Relaxed surfaces of Mg2As2O7 (P21/c)

Miller indices refer to the conventional cell with roughly a = 7.2 Å, b = 8.5 Å, c = 9.6 Å, beta = 116.0°. A slab's termination, or an adsorbate's site, needn't be the most stable one. Unless it was free, the lattice is the bulk crystal's, which may come from another functional.

A (110) slab (24 As, 24 Mg and 84 O atoms), relaxed in r2SCAN:
132
Lattice="9.5417 0 0 -3.225 10.6613 0 0 0 28.7702" pbc="T T F"
O 2.14 1.273 7.094
O 6.942 1.295 7.12
O -1.839 6.633 7.114
O 2.924 6.597 7.102
O 0.508 3.645 7.405
O 5.288 3.648 7.443
O 1.288 8.971 7.402
O 6.053 8.984 7.443
Mg 3.543 0.02 7.863
Mg 8.324 0.035 7.899
Mg -0.452 5.359 7.866
Mg 4.32 5.355 7.898
As 1.178 2.258 8.031
As 1.954 7.583 8.03
As 5.956 2.255 8.06
As 6.722 7.591 8.06
O 0.046 1.29 8.847
O 4.809 1.26 8.823
O 0.811 6.613 8.827
O 5.584 6.601 8.842
O 2.305 2.712 9.292
O 3.074 8.035 9.298
O 7.024 2.676 9.376
O -1.754 8.015 9.376
O -1.131 5.035 9.663
O 3.64 5.074 9.716
O -0.359 10.37 9.665
O 4.416 10.398 9.711
As 2.758 3.877 10.48
As 7.546 3.88 10.503
As -1.238 9.223 10.503
As 3.546 9.195 10.479
Mg 4.301 0.961 10.841
Mg 0.285 6.298 10.836
Mg 9.055 0.971 10.862
Mg 5.079 6.296 10.869
O 1.394 4.52 11.203
O 6.179 4.543 11.218
O 2.187 9.838 11.216
O -2.602 9.897 11.211
O 8.472 2.849 11.447
O 3.67 2.865 11.446
O 4.482 8.193 11.438
O -0.337 8.184 11.455
O 1.717 7.069 12.234
O 3.143 0.011 12.283
O 5.707 1.745 12.251
O -0.875 5.343 12.28
O 7.97 0.083 12.404
O 3.986 5.407 12.405
O 1.014 1.821 12.457
O 6.541 7.152 12.451
Mg 0.316 3.718 12.804
Mg 5.095 3.682 12.794
Mg 1.093 9.001 12.784
Mg 5.865 9.058 12.814
As 1.928 0.665 13.23
As 6.631 0.709 13.179
As 2.645 6.041 13.169
As 7.457 6.001 13.231
O 1.738 4.913 14.006
O 6.503 4.869 14.009
O -2.251 10.187 13.998
O 2.495 10.246 14.015
O 7.245 1.83 14.323
O 3.249 7.182 14.3
O -1.062 6.653 14.447
O 2.934 1.301 14.47
O -0.319 3.614 14.761
O 4.446 3.57 14.764
O 0.463 8.899 14.755
O 5.209 8.958 14.772
As 8.269 2.483 15.539
As 4.256 7.818 15.54
As 3.538 2.442 15.602
As -0.447 7.774 15.591
Mg 1.088 4.802 15.976
Mg 5.867 4.765 15.966
Mg -2.907 10.087 15.956
Mg 1.866 10.144 15.986
O -0.358 1.331 16.319
O 5.169 6.662 16.314
O 2.197 3.077 16.365
O -1.786 8.4 16.366
O 4.466 1.414 16.536
O 7.058 3.14 16.491
O 0.477 6.738 16.519
O 3.041 8.472 16.487
O 1.701 0.291 17.333
O 6.521 0.299 17.315
O 2.513 5.618 17.324
O 7.253 5.634 17.323
O 0.004 3.94 17.552
O 4.789 3.963 17.567
O 5.56 9.248 17.559
O 0.771 9.306 17.554
Mg 1.104 2.187 17.901
Mg 5.898 2.185 17.934
Mg 1.882 7.522 17.929
Mg 6.671 7.512 17.908
As -1.363 4.603 18.267
As 3.425 4.607 18.291
As -0.587 9.949 18.291
As 4.196 9.921 18.267
O 2.544 3.409 19.054
O 7.314 3.448 19.107
O -1.458 8.746 19.059
O 3.317 8.775 19.105
O 7.937 0.468 19.394
O -0.84 5.807 19.394
O 3.109 0.448 19.472
O 3.879 5.771 19.478
O 0.599 1.882 19.929
O 5.373 1.87 19.944
O 1.374 7.223 19.948
O 6.138 7.193 19.923
As 4.229 0.9 20.74
As 9.003 0.892 20.71
As 0.227 6.229 20.71
As 5.005 6.226 20.739
Mg 1.863 3.128 20.872
Mg 6.636 3.124 20.904
Mg -2.14 8.448 20.871
Mg 2.64 8.463 20.907
O 0.895 4.835 21.327
O 6.447 10.16 21.327
O 5.675 4.838 21.365
O 1.67 10.173 21.368
O 8.023 1.85 21.656
O 3.259 1.886 21.668
O -0.759 7.188 21.65
O 4.044 7.21 21.677
